Relaxed point defects in Zr6NiBi2 (P-62m)

Each is one defect in a periodic cell, named by the atoms that it adds and removes. Nearby atoms may have rearranged, and its site needn't be the most stable one. Unless it was free, the lattice is the bulk crystal's, which may come from another functional.

One Zr vacancy (Bi12Ni6Zr35), relaxed in r2SCAN:
53
Lattice="7.8705 0 -7.4358 -3.9352 6.816 -7.4358 3.9352 6.816 7.4358" pbc="T T T"
Zr 4.862 5.219 -13.063
Zr 4.862 8.413 -13.063
Zr 2.044 6.816 -12.96
Ni 3.946 6.816 -11.182
Zr 4.857 5.212 -9.301
Zr 2.082 6.816 -9.313
Zr 4.857 8.42 -9.301
Zr 6.313 2.694 -7.433
Zr 2.39 4.094 -7.447
Ni 3.888 6.816 -7.443
Zr 7.05 6.816 -7.442
Zr 2.39 9.538 -7.447
Zr 6.313 10.938 -7.433
Bi 3.936 2.283 -5.575
Bi 7.868 4.539 -5.57
Bi -0.021 4.596 -5.639
Zr 4.854 5.216 -5.587
Zr 2.085 6.816 -5.569
Zr 4.854 8.416 -5.587
Bi -0.021 9.037 -5.639
Bi 7.868 9.093 -5.57
Bi 3.936 11.349 -5.575
Zr 6.294 2.706 -3.704
Zr 2.381 4.107 -3.713
Zr -0.804 6.816 -3.669
Ni 3.931 6.816 -3.715
Zr 7.039 6.816 -3.723
Zr 2.381 9.525 -3.713
Zr 6.294 10.926 -3.704
Bi 0.005 4.527 -1.861
Bi 7.88 4.549 -1.869
Zr 4.858 5.195 -1.87
Zr 2.067 6.816 -1.883
Zr 9.944 6.816 -1.896
Zr 4.858 8.437 -1.87
Bi 0.005 9.105 -1.861
Bi 7.88 9.084 -1.869
Zr 0.925 1.582 -1.778
Bi 3.899 2.221 -1.793
Bi 3.899 11.411 -1.793
Zr 0.925 12.05 -1.778
Zr 2.383 4.185 0.01
Ni 3.936 6.816 -0.011
Zr 7.058 6.816 0.004
Ni 11.74 6.816 0.027
Zr 2.383 9.447 0.01
Zr 4.862 5.204 1.863
Zr 2.089 6.816 1.881
Zr 4.862 8.428 1.863
Zr 2.416 4.122 3.701
Ni 3.965 6.816 3.745
Zr 7.065 6.816 3.672
Zr 2.416 9.51 3.701
